Relaxed structures: amorphous SiO2/HfO2 with an oxide layer of 50% Ca and 50% Mo

Each slab has the added oxide between SiO2 below and HfO2 above. Learned potentials melted, quenched and relaxed it. DFT then relaxed only its middle, for up to 12 steps.

A slab (Ca4Hf24Mo4O112Si24), relaxed in r2SCAN:
168
Lattice="10.5 0 0 0 10.5 0 0 0 30" pbc="T T F"
O 3.003 5.303 5.309
O 2.218 7.992 5.343
O 0.328 6.162 5.542
O 0.389 10.054 5.579
Si 1.937 6.441 5.847
O 3.007 0.001 5.872
O 3.948 2.685 5.863
O 8.006 0.011 6
O 5.602 4.932 6.089
O 9.13 8.247 6.068
Si 1.809 9.397 6.105
Si 4.059 4.326 6.155
O 8.254 5.712 6.307
Si 9.542 6.713 6.42
Si 9.46 9.825 6.363
Si 3.913 1.186 6.582
O 5.473 0.71 6.738
Si 6.841 5.403 7.087
Si 6.946 0.243 7.244
O 2.064 6.485 7.473
O 3.537 4.511 7.636
O 1.465 8.93 7.667
O 6.519 6.773 7.91
O 10.076 6.903 7.947
O 9.767 10.467 7.853
O 3.166 1.264 8.027
O 7.048 4.171 8.142
O 6.835 9.361 8.114
O 7.665 1.368 8.195
Si 1.074 7.456 8.308
Si 9.141 1.09 8.869
Si 6.793 7.977 8.969
O 10.055 2.446 9.105
Si 3.489 4.2 9.182
O 2.211 3.235 9.421
O 3.776 9.674 9.402
Si 3.1 0.634 9.48
O 4.904 3.521 9.512
Si 6.441 3.975 9.663
O 8.124 7.716 9.84
O 1.06 7.324 9.913
Si 0.68 3.242 9.961
O 0.313 4.792 9.983
O 3.388 5.58 10.014
O 5.633 8.088 10.103
O 1.646 0.506 10.222
O 9.073 0.404 10.327
O 6.422 5.435 10.393
O 4.002 1.483 10.511
Si 4.416 8.943 10.692
O 7.117 2.975 10.762
Si 0.561 6.098 10.889
O 3.288 7.973 11.297
Si 3.274 6.368 11.419
Si 8.534 7.435 11.39
O 0.802 2.626 11.47
O 9.62 6.251 11.579
Si 1.345 1.127 11.706
O 9.458 8.68 11.816
Si 9.138 10.272 11.816
O 4.783 9.984 11.899
Si 4.294 1.039 12.028
Si 6.174 5.79 11.96
O 1.789 5.959 11.979
O 4.601 6.082 12.306
O 7.216 7.012 12.274
Si 6.811 2.933 12.414
O 0.152 0.303 12.474
O 5.386 2.038 12.643
O 2.708 0.999 12.656
O 7.836 10.417 12.652
O 6.451 4.482 12.842
O 7.94 2.481 13.389
Ca 7.478 0.747 14.552
Ca 0.969 10.348 14.628
O 4.889 0.292 14.797
O 1.282 2.077 15.106
O 5.61 8.157 15.145
O 9.394 9.576 15.181
O 2.694 8.918 15.459
Mo 4.48 9.369 15.639
O 6.331 2.262 16.08
O 9.014 2.199 16.325
O 8.147 7.286 16.259
Ca 6.075 6.379 16.502
Mo 9.12 8.636 16.643
O 0.311 7.84 16.689
Mo 1.531 2.083 16.82
O 3.831 6.613 16.942
O 3.235 2.088 16.998
Mo 7.6 2.804 17.086
O 0.862 0.362 17.171
Hf 2.247 7.676 17.226
O 7.703 9.824 17.183
O 7.307 4.609 17.348
O 4.535 9.601 17.438
O 0.912 3.598 17.627
O 7.314 1.974 18.696
O 9.5 8.923 18.707
Ca 4.033 5.174 18.814
O 1.87 6.419 18.835
O 2.308 8.935 18.804
O 6.066 6.485 18.947
O 9.202 3.735 19.087
Hf 7.777 10.341 19.124
O 9.498 0.925 19.174
O 2.26 1.027 19.208
O 9.316 6.18 19.197
Hf 0.605 10.264 19.312
Hf 3.933 10.34 19.278
O 5.802 0.336 19.433
Hf 0.509 4.78 19.357
Hf 7.499 4.897 19.514
O 5.622 3.813 19.561
O 2.49 3.974 19.732
O 7.5 8.71 20.356
Hf 9.324 7.597 20.522
O 4.154 8.811 20.528
Hf 6.019 2.171 20.565
Hf 9.249 2.36 20.635
Hf 2.27 7.5 20.579
Hf 5.802 7.507 20.623
Hf 2.178 2.362 20.725
O 0.582 8.746 20.717
O 0.415 3.484 20.921
O 4.066 1.334 20.999
O 7.602 3.507 21.039
O 4.029 6.321 20.999
O 0.59 0.949 21.101
O 7.681 0.929 21.098
O 0.648 6.213 21.075
O 7.532 6.263 21.111
O 5.83 2.162 22.749
O 9.331 2.163 22.749
O 2.333 7.409 22.736
O 5.836 7.412 22.735
O 9.339 7.409 22.733
O 2.333 2.161 22.752
O 2.336 4.879 22.935
O 5.834 4.882 22.928
O 9.335 4.881 22.933
O 2.334 10.134 22.94
O 5.833 10.136 22.944
O 9.336 10.135 22.937
Hf 0.584 0.75 23.231
Hf 4.083 0.751 23.236
Hf 7.585 0.751 23.233
Hf 0.586 5.996 23.216
Hf 4.085 5.998 23.214
Hf 7.585 6 23.214
Hf 2.335 3.414 24.334
Hf 5.834 3.417 24.329
Hf 9.333 3.415 24.331
Hf 2.334 8.658 24.324
Hf 5.835 8.66 24.325
Hf 9.336 8.658 24.321
O 0.58 2.116 24.706
O 4.086 2.119 24.709
O 7.582 2.121 24.705
O 0.585 4.559 24.749
O 4.086 4.563 24.75
O 7.582 4.565 24.748
O 0.584 7.36 24.692
O 4.088 7.366 24.687
O 7.587 7.367 24.687
O 0.584 9.803 24.753
O 4.081 9.806 24.759
O 7.587 9.807 24.754

A slab (Ca4Hf24Mo4O112Si24), relaxed in r2SCAN:
168
Lattice="10.5 0 0 0 10.5 0 0 0 30" pbc="T T F"
O 5.545 3.432 5.447
O 0.218 3.483 5.442
O 7.656 1.917 5.516
O 2.867 2.865 5.481
O 0.972 0.906 5.579
O 0.403 8.743 5.636
O 8.999 10.304 5.636
O 10.279 6.094 5.753
O 8.203 4.44 5.852
Si 1.363 2.436 5.969
Si 7.058 3.302 6.064
Si 9.795 4.607 6.203
O 2.228 7.192 6.165
Si 0.024 10.211 6.157
Si 4.264 2.882 6.327
Si 7.805 0.562 6.381
Si 0.621 7.326 6.376
O 6.435 10.212 6.377
O 4.045 9.175 6.626
O 4.459 1.349 6.855
Si 3.308 7.849 7.174
Si 5.028 10.358 7.159
O 4.31 6.599 7.464
O 1.403 2.57 7.591
O 6.815 3.069 7.635
O 4.238 3.925 7.584
O 10.083 4.404 7.814
O 0.079 10.281 7.795
O 8.265 0.832 7.926
O 2.075 5.135 7.996
O 0.199 7.421 7.961
Si 3.682 5.298 8.218
Si 1.043 3.939 8.391
O 2.537 8.238 8.563
O 5.268 10.115 8.738
Si 9.358 0.05 8.847
Si 6.5 3.231 9.234
Si 1.146 7.738 9.22
O 8.598 9.213 9.254
O 6.599 4.816 9.482
O 5.05 2.564 9.685
O 3.965 5.548 9.79
O 1.106 3.551 9.934
O 7.194 7.248 9.963
O 9.893 0.893 10.12
O 1.302 6.427 10.181
O 0.595 8.844 10.261
Si 5.088 9.632 10.269
O 7.498 2.588 10.371
O 4.504 8.135 10.481
Si 7.792 8.624 10.506
Si 7.128 5.791 10.68
O 4.127 0.291 10.901
O 6.577 9.621 10.938
Si 4.454 1.881 11.042
Si 4.408 6.588 10.97
Si 1.567 3.279 11.437
O 8.469 5.427 11.392
O 3.073 2.671 11.51
Si 9.96 1.026 11.735
O 5.757 5.979 11.658
O 8.866 8.438 11.708
Si 1.635 6.306 11.762
Si 10.461 8.702 11.762
Si 7.26 2.329 11.986
O 3.196 6.546 12.048
O 5.661 1.944 12.138
O 0.401 2.338 12.113
O 1.313 4.737 12.214
O 8.466 1.245 12.316
O 0.132 10.194 12.402
O 0.734 7.457 12.494
Ca 9.429 4.507 13.044
O 7.439 3.479 13.08
Ca 5.687 4.302 14.281
O 9.662 6.168 14.509
O 4.293 2.545 14.73
O 3.927 5.835 14.662
O 7.693 8.248 14.651
O 2.889 10.472 14.759
Mo 4.113 0.961 15.492
O 7.086 5.625 15.536
Mo 8.351 6.852 15.455
O 5.688 0.195 15.628
O 1.025 2.275 15.989
O 1.698 5.075 16.289
Mo 3.399 5.872 16.303
Ca 7.689 9.835 16.429
O 3.736 7.513 16.901
Ca 1.129 10.446 16.858
O 9.429 0.564 17.031
O 4.404 4.627 17.015
O 8.949 7.697 16.959
Mo 0.887 3.556 17.115
O 9.727 4.184 17.059
O 3.404 1.113 17.162
O 2.275 3.322 18.375
O 0.056 2.556 18.739
O 2.688 9.539 18.735
O 7.954 9.547 18.744
O 7.975 2.606 18.822
O 7.962 6.039 18.845
O 2.719 6.066 18.774
O 0.046 9.497 18.811
O 5.242 9.538 18.805
O 10.468 6.063 18.935
Hf 9.145 0.822 18.994
O 4.99 2.557 18.976
O 5.201 6.123 18.981
Hf 4.041 0.673 19.086
Hf 3.912 7.819 19.123
Hf 9.173 7.778 19.117
Hf 3.995 4.422 19.198
Hf 9.066 4.37 19.177
O 2.47 1.001 20.302
Hf 1.32 9.585 20.341
Hf 6.564 2.551 20.357
Hf 1.309 2.667 20.39
Hf 1.354 6.096 20.366
Hf 6.601 6.095 20.405
Hf 6.607 9.557 20.366
O 7.678 0.807 20.539
O 2.482 7.835 20.582
O 7.753 7.833 20.602
O 10.458 0.852 20.745
O 2.515 4.318 20.67
O 7.678 4.308 20.663
O 5.184 0.749 20.82
O 5.205 4.341 20.843
O 10.413 4.272 20.788
O 5.187 7.878 20.816
O 10.463 7.858 20.806
O 1.088 2.581 22.488
O 6.337 2.58 22.486
O 1.09 6.082 22.489
O 6.34 6.083 22.488
O 1.089 9.581 22.487
O 6.339 9.581 22.488
O 3.81 2.579 22.682
O 9.061 2.579 22.681
O 3.81 6.077 22.683
O 9.062 6.078 22.683
O 3.811 9.577 22.683
O 9.061 9.578 22.683
Hf 4.924 0.828 22.97
Hf 10.175 0.828 22.97
Hf 4.925 4.328 22.971
Hf 10.176 4.328 22.971
Hf 4.926 7.828 22.972
Hf 10.175 7.829 22.971
Hf 2.339 2.577 24.071
Hf 7.588 2.577 24.071
Hf 2.339 6.077 24.073
Hf 7.59 6.077 24.073
Hf 2.339 9.575 24.073
Hf 7.589 9.576 24.071
O 1.043 0.83 24.444
O 6.292 0.832 24.444
O 1.043 4.33 24.445
O 6.293 4.331 24.443
O 1.042 7.832 24.447
O 6.292 7.831 24.447
O 3.484 0.826 24.493
O 8.734 0.826 24.494
O 3.485 4.327 24.497
O 8.735 4.327 24.495
O 3.484 7.824 24.496
O 8.734 7.826 24.495

A slab (Ca4Hf24Mo4O112Si24), relaxed in r2SCAN:
168
Lattice="10.5 0 0 0 10.5 0 0 0 30" pbc="T T F"
O 1.528 5.65 5.441
O 10.086 7.745 5.541
O 2.357 2.89 5.643
O 7.409 8.107 5.629
O 4.692 8.739 5.582
O 2.846 0.21 5.69
O 0.362 1.265 5.716
O 3.949 4.829 6.066
Si 0.961 7.053 6.123
O 2.122 8.178 6.061
O 8.904 10.155 6.11
Si 1.901 1.433 6.205
Si 2.369 4.428 6.196
O 8.444 2.309 6.342
Si 8.849 8.543 6.262
Si 3.306 9.261 6.289
O 6.804 4.389 6.355
Si 5.981 8.136 6.392
Si 9.491 1.085 6.562
Si 5.364 5.053 6.836
O 5.612 6.641 6.876
Si 8.04 3.655 7.165
O 9.398 4.539 7.417
O 0.579 6.617 7.64
O 1.598 4.3 7.652
O 6.166 9.104 7.7
O 1.927 1.31 7.837
O 8.875 8.168 7.836
O 3.611 9.394 7.888
O 9.86 1.13 8.149
Si 0.256 5.11 8.155
O 5.057 4.369 8.267
O 7.438 3.297 8.643
Si 4.966 9.235 8.779
Si 0.757 1.27 8.954
Si 6.189 3.952 9.424
Si 8.954 8.277 9.416
O 10.029 5.15 9.695
O 0.919 10.35 9.735
O 5.163 0.011 9.754
O 8.074 7.008 9.838
O 4.851 7.968 9.797
O 10.424 8.028 10.025
O 8.355 9.658 10.04
O 1.093 2.367 10.081
O 5.256 3.071 10.387
O 7.131 4.857 10.41
Si 8.605 5.618 10.456
O 2.413 8.239 10.64
Si 1.014 9.033 10.652
O 3.165 0.764 11.044
Si 3.921 8.032 11.128
Si 4.824 0.271 11.354
Si 2.038 1.892 11.357
Si 7.979 9.843 11.608
O 6.552 0.027 11.838
Si 4.532 3.062 11.831
O 2.919 3.204 11.794
O 4.079 6.628 11.905
O 8.83 5.866 12.067
O 4.373 9.296 12.108
O 0.66 9.374 12.191
O 8.077 8.376 12.255
O 4.982 1.609 12.428
O 9.002 0.341 12.452
O 0.99 1.445 12.501
O 5.119 4.261 12.722
Si 7.987 6.936 12.947
Si 0.097 0.167 13.013
Si 4.973 5.831 13.001
O 6.412 6.519 13.099
O 1.036 6.408 13.438
Ca 7.119 1.299 13.813
O 7.878 3.498 13.984
O 4.067 5.964 14.361
O 8.439 7.196 14.512
O 0.132 0.044 14.575
Mo 2.257 6.604 14.595
O 6.642 9.307 14.573
Ca 4.393 9.719 14.648
O 2.722 8.275 15.036
O 5.174 1.407 15.103
O 0.07 3.298 15.186
Mo 8.85 3.341 15.445
Mo 7.21 8.033 15.691
O 8.498 1.662 15.897
O 6.281 6.615 16.021
O 1.916 5.857 16.114
O 2.719 1.741 16.238
Ca 0.434 1.259 16.331
Mo 4.407 2.116 16.546
O 4.947 3.821 16.813
Ca 4.164 6.704 16.849
O 5.288 8.843 16.767
O 8.509 4.401 16.863
O 8.207 8.58 17.062
O 5.158 1.091 17.778
O 0.006 0.137 18.53
O 0.039 2.836 18.495
O 3.246 8.088 18.535
O 3.381 2.886 18.647
Hf 4.98 9.549 18.586
O 3.159 0.077 18.72
O 6.965 2.847 18.693
O 3.493 5.404 18.661
O 6.868 5.375 18.734
O 0.031 8.11 18.676
O 10.49 5.318 18.762
Hf 8.684 4.073 18.896
Hf 8.852 9.383 18.875
O 6.994 10.234 18.856
Hf 5.245 4.013 18.982
Hf 1.681 4.06 19.046
Hf 1.652 9.249 19.154
O 5.362 7.846 19.821
Hf 6.915 1.388 20.13
O 8.514 7.83 20.102
Hf 3.437 1.474 20.194
Hf 10.438 1.504 20.153
Hf 3.47 6.75 20.158
Hf 10.416 6.7 20.163
Hf 6.898 6.619 20.252
O 5.183 2.609 20.444
O 8.73 2.579 20.354
O 1.661 2.648 20.481
O 5.094 0.107 20.585
O 8.816 0.069 20.607
O 1.744 5.344 20.628
O 8.689 5.335 20.631
O 1.71 7.836 20.571
O 1.602 0.093 20.691
O 5.14 5.364 20.672
O 3.428 1.246 22.31
O 6.93 1.249 22.309
O 10.427 1.247 22.308
O 3.428 6.496 22.305
O 6.928 6.498 22.307
O 10.43 6.496 22.308
O 3.43 3.969 22.505
O 6.93 3.971 22.503
O 10.432 3.97 22.504
O 3.431 9.22 22.505
O 6.93 9.222 22.504
O 10.434 9.221 22.506
Hf 1.681 5.084 22.792
Hf 5.18 5.085 22.791
Hf 8.681 5.085 22.79
Hf 1.683 10.335 22.795
Hf 5.181 10.335 22.794
Hf 8.682 10.335 22.792
Hf 3.431 2.499 23.894
Hf 6.931 2.499 23.893
Hf 10.431 2.498 23.893
Hf 3.43 7.747 23.892
Hf 6.929 7.749 23.892
Hf 10.432 7.748 23.892
O 1.679 1.207 24.264
O 5.18 1.206 24.264
O 8.681 1.202 24.265
O 1.681 3.647 24.322
O 5.181 3.647 24.319
O 8.681 3.644 24.315
O 1.683 6.456 24.262
O 5.179 6.455 24.262
O 8.679 6.453 24.262
O 1.681 8.896 24.324
O 5.18 8.896 24.32
O 8.681 8.893 24.315

A slab (Ca4Hf24Mo4O112Si24), relaxed in r2SCAN:
168
Lattice="10.5 0 0 0 10.5 0 0 0 30" pbc="T T F"
O 2.196 9.582 5.364
O 3.457 1.497 5.504
O 4.907 9.695 5.523
O 2.229 6.995 5.649
O 3.56 4.339 5.747
O 10.252 8.343 5.88
Si 3.481 10.419 5.935
Si 1.383 8.343 6.083
O 7.583 8.795 6.135
Si 3.714 2.834 6.434
Si 2.72 5.62 6.413
O 10.402 2.577 6.644
Si 6.082 9.27 6.599
O 9.355 0.16 6.72
O 1.267 4.969 6.734
Si 9.071 9.065 6.791
O 5.261 2.635 6.954
O 6.335 0.138 7.415
Si 0.986 3.529 7.408
Si 9.438 1.567 7.5
O 2.467 2.821 7.53
O 5.471 8.047 7.463
O 3.37 10.364 7.575
O 7.912 2.169 7.653
O 3.667 6.087 7.66
O 1.453 8.596 7.689
Si 6.341 1.71 7.77
O 9.073 8.654 8.379
Si 4.519 7.212 8.472
Si 2.511 9.425 8.593
O 0.241 3.894 8.781
O 10.253 1.353 8.894
O 9.43 6.233 9.12
O 3.45 8.221 9.183
O 5.848 1.741 9.304
O 5.42 6.561 9.637
Si 9.032 7.732 9.663
O 1.76 10.295 9.723
Si 10.07 4.868 9.855
Si 0.64 0.899 10.136
O 7.53 8.075 10.172
O 8.862 4.067 10.607
O 1.318 2.253 10.651
Si 6.397 7.121 10.805
O 10.108 8.155 10.828
Si 6.062 2.036 10.876
O 6.206 3.677 10.961
O 0.813 4.911 10.961
O 10.196 0.257 11.324
O 7.33 5.971 11.418
Si 7.531 4.396 11.482
O 7.324 1.4 11.569
Si 1.352 3.524 11.649
O 4.685 1.643 11.67
O 5.582 7.759 12.027
Si 10.103 9.269 12.003
O 2.846 3.431 12.285
O 3.268 6.372 12.607
Si 3.563 2.022 12.729
O 2.479 0.81 12.816
O 0.292 3.217 12.846
O 8.736 9.045 12.864
O 7.775 4.129 13.089
O 0.822 9.242 13.102
Ca 8.593 1.772 13.194
Mo 4.506 7.106 13.472
Si 1.534 0.026 13.869
O 3.988 8.704 13.909
O 5.906 5.829 13.974
Si 7.42 5.312 14.242
O 0.303 1.098 14.27
O 4.164 2.124 14.272
Si 0.52 2.755 14.403
O 8.564 6.413 14.434
Mo 8.084 9.002 14.65
O 7.898 0.215 14.813
O 1.893 3.248 15.002
O 9.603 3.249 14.994
O 6.531 8.395 15.034
O 3.577 6.608 15.322
O 2.13 10.18 15.295
Ca 0.138 6.722 15.547
O 7.306 4.291 15.609
O 9.363 8.624 15.871
Mo 3.638 2.579 16.011
O 4.217 4.269 16.235
Ca 3.629 8.796 16.165
Mo 8.668 3.702 16.691
Si 4.024 5.849 16.672
O 4.996 1.831 16.876
O 9.768 5.001 16.865
O 1.615 7.971 16.925
Ca 0.413 10.024 16.853
O 2.353 1.956 17.074
O 9.195 2.002 17.086
O 5.339 6.618 17.196
O 3.007 5.803 17.933
O 7.848 3.651 18.452
O 3.731 0.626 18.847
O 0.368 0.767 18.801
Hf 1.895 7.322 18.8
O 3.861 8.36 18.794
O 0.068 8.679 18.843
O 7.453 6.145 18.901
O 0.194 6.153 18.907
O 7.353 8.673 18.874
O 7.253 1.065 18.964
O 3.784 3.222 18.974
O 0.359 3.277 19.021
Hf 5.765 7.341 19.021
Hf 5.363 1.825 19.125
Hf 2.051 1.973 19.222
Hf 9.148 1.967 19.194
Hf 9.055 7.283 19.356
Hf 7.364 4.653 20.326
O 5.401 5.755 20.252
Hf 3.752 4.599 20.41
Hf 0.366 4.72 20.396
O 2.165 5.786 20.42
Hf 3.755 9.742 20.359
Hf 0.326 9.908 20.419
Hf 7.272 10.001 20.406
O 5.454 0.484 20.638
O 9.083 0.511 20.629
O 2.056 0.529 20.685
O 5.731 3.222 20.692
O 1.996 8.482 20.705
O 8.941 3.247 20.814
O 9.065 5.781 20.772
O 5.565 8.488 20.817
O 2.071 3.257 20.893
O 9.026 8.519 20.914
O 0.301 4.385 22.509
O 3.8 4.383 22.511
O 7.303 4.385 22.51
O 0.301 9.633 22.491
O 3.797 9.632 22.491
O 7.3 9.632 22.493
O 0.302 1.861 22.7
O 3.805 1.859 22.7
O 7.304 1.861 22.701
O 0.301 7.106 22.692
O 3.802 7.107 22.694
O 7.302 7.106 22.693
Hf 2.054 2.975 22.996
Hf 5.553 2.975 22.997
Hf 9.053 2.977 22.996
Hf 2.052 8.224 22.976
Hf 5.553 8.223 22.976
Hf 9.053 8.222 22.976
Hf 0.303 0.386 24.079
Hf 3.803 0.385 24.079
Hf 7.304 0.386 24.08
Hf 0.302 5.643 24.089
Hf 3.802 5.644 24.09
Hf 7.301 5.643 24.09
O 2.053 9.598 24.444
O 5.551 9.598 24.443
O 9.055 9.596 24.444
O 2.054 1.536 24.515
O 5.555 1.536 24.518
O 9.053 1.535 24.518
O 2.05 4.351 24.465
O 5.552 4.351 24.464
O 9.051 4.351 24.465
O 2.051 6.792 24.509
O 5.552 6.793 24.511
O 9.052 6.792 24.511

A slab (Ca4Hf24Mo4O112Si24), relaxed in r2SCAN:
168
Lattice="10.5 0 0 0 10.5 0 0 0 30" pbc="T T F"
O 2.8 1.732 5.325
O 3.78 4.45 5.418
O 2.109 9.531 5.558
O 5.702 6.305 5.673
O 2.849 6.98 5.75
Si 3.501 2.99 6.107
Si 4.111 5.93 6.069
O 8.087 7.658 6.144
Si 2.239 0.499 6.256
Si 1.842 8.138 6.399
O 8.111 5.045 6.546
Si 7.133 6.383 6.546
O 0.204 7.961 6.456
O 4.866 2.257 6.598
O 0.777 1.049 6.683
O 9.102 10.183 6.661
Si 9.228 8.556 6.913
O 8.94 2.442 6.971
Si 9.775 1.052 7.27
O 2.535 3.349 7.372
O 3.264 0.193 7.537
Si 8.142 3.76 7.571
O 4.159 5.885 7.693
O 6.579 3.515 7.849
O 2.259 8.384 7.968
Si 5.511 2.351 8.072
O 6.653 6.576 8.088
O 4.837 8.443 8.102
Si 3.508 9.333 8.431
Si 5.133 6.892 8.536
O 8.918 8.432 8.504
O 6.283 1.079 8.718
O 9.939 0.973 8.89
Si 2.794 3.078 8.941
O 4.367 2.756 9.141
O 8.663 4.085 9.082
O 1.851 1.864 9.439
O 2.456 4.285 10.001
Si 8.834 8.855 10.019
O 3.518 9.809 9.958
Si 0.42 1.493 10.081
O 4.886 6.551 10.06
Si 6.918 0.855 10.208
O 8.115 10.301 10.152
Si 8.716 3.413 10.566
O 10.367 8.701 10.552
O 7.528 2.287 10.729
O 10.194 2.781 10.722
O 7.92 7.952 11.015
O 5.75 0.215 11.153
O 0.599 0.475 11.292
O 0.561 5.546 11.366
Si 4.336 9.916 11.354
Si 2.03 4.849 11.459
Si 4.474 6.795 11.58
O 8.675 4.493 11.791
O 3.067 6.051 11.901
O 4.485 8.387 11.87
Si 0.301 9.507 11.91
Si 9.854 5.423 12.449
O 3.575 0.204 12.518
O 5.599 6.206 12.56
Si 8.386 8.126 12.578
O 1.976 3.75 12.693
O 1.562 9 12.756
O 9.376 9.411 12.767
O 9.232 6.813 12.92
O 7.066 8.241 13.51
O 0.041 4.938 13.841
O 1.095 0.929 13.862
Si 6.063 7 13.911
Mo 2.42 10.413 14.042
Si 1.335 4.019 14.216
O 6.089 3 14.44
O 7.078 5.862 14.557
O 8.563 1.123 14.706
O 4.865 7.386 14.848
Ca 6.036 0.643 15.041
O 3.616 0.823 15.015
Ca 2.765 6.913 15.027
O 2.497 4.626 15.139
O 0.593 2.904 15.198
Mo 6.915 4.228 15.348
O 1.982 9.143 15.351
O 8.541 3.705 15.648
Mo 9.719 1.767 15.795
O 9.617 8.389 16.09
O 6.874 9.182 16.127
O 0.197 0.411 16.386
Ca 3.881 3.266 16.617
O 5.84 4.522 16.73
O 5.632 1.536 16.989
Mo 8.07 8.422 17.116
Hf 0.796 8.851 17.058
O 2.146 7.305 17.178
O 8.791 1.959 17.338
O 8.135 6.635 17.329
O 8.915 9.55 18.295
Ca 5.726 6.112 18.486
O 3.596 4.857 18.597
O 3.653 2.277 18.702
O 0.193 7.562 18.667
Hf 5.4 1.004 18.792
O 6.809 8.222 18.762
O 0.793 10.092 18.794
O 0.58 2.184 18.913
O 0.41 5.028 18.924
O 3.761 10.218 18.893
Hf 9.37 1.015 19.021
O 7.597 4.881 18.989
Hf 2.233 6.361 19.004
Hf 9.208 6.11 19.2
O 7.327 0.601 19.326
Hf 2.197 1.079 19.42
O 4.075 7.322 19.351
O 5.68 2.54 20.13
O 9.038 2.54 20.33
Hf 3.878 3.768 20.313
Hf 7.498 9.271 20.295
Hf 0.443 3.646 20.416
Hf 0.28 8.785 20.397
Hf 3.761 8.892 20.435
Hf 7.316 3.68 20.484
O 1.966 7.728 20.549
O 8.977 7.712 20.498
O 2.216 2.505 20.819
O 2.179 5.02 20.838
O 5.59 9.88 20.836
O 9.322 10.302 20.836
O 5.588 4.961 20.874
O 9.243 4.994 20.938
O 2.127 10.229 20.948
O 0.399 3.807 22.544
O 3.9 3.806 22.541
O 7.4 3.805 22.543
O 0.398 9.056 22.541
O 3.9 9.054 22.541
O 7.399 9.055 22.542
O 0.4 1.083 22.738
O 3.9 1.082 22.737
O 7.4 1.083 22.739
O 0.401 6.334 22.735
O 3.9 6.333 22.739
O 7.401 6.332 22.738
Hf 2.149 5.22 23.026
Hf 5.65 5.22 23.026
Hf 9.15 5.22 23.026
Hf 2.149 10.47 23.023
Hf 5.65 10.469 23.026
Hf 9.149 10.471 23.026
Hf 0.4 2.556 24.127
Hf 3.9 2.556 24.125
Hf 7.4 2.557 24.127
Hf 0.4 7.805 24.124
Hf 3.9 7.806 24.126
Hf 7.402 7.805 24.125
O 2.149 1.409 24.549
O 2.153 3.85 24.498
O 5.646 3.85 24.499
O 9.147 3.852 24.501
O 2.148 9.1 24.497
O 5.649 9.1 24.499
O 9.149 9.1 24.499
O 5.65 1.41 24.55
O 9.15 1.411 24.551
O 2.149 6.66 24.551
O 5.651 6.66 24.551
O 9.152 6.659 24.551
